Relaxed structures: CdSe/CdS on CdS0.5Se0.5(001)

Each layer is strained to the substrate's lattice, and an alloy is one quasirandom cell.

A superlattice of the two layers (12 Cd, 6 S and 6 Se atoms), relaxed in r2SCAN:
24
Lattice="4.2349 0 0 0 4.2349 0 0 0 35.8879" pbc="T T T"
Cd 0 0 0.762
Se 2.117 0 2.334
Cd 2.117 2.117 3.907
Se 0 2.117 5.483
Cd 0 0 7.058
Se 2.117 0 8.633
Cd 2.117 2.117 10.207
Se 0 2.117 11.781
Cd 0 0 13.354
Se 2.117 0 14.926
Cd 2.117 2.117 16.498
Se 0 2.117 18.067
Cd 0 0 19.638
S 2.117 0 21.059
Cd 2.117 2.117 22.476
S 0 2.117 23.889
Cd 0 0 25.305
S 2.117 0 26.72
Cd 2.117 2.117 28.136
S 0 2.118 29.553
Cd 0 0 30.97
S 2.118 0 32.388
Cd 2.118 2.117 33.806
S 0 2.117 35.227
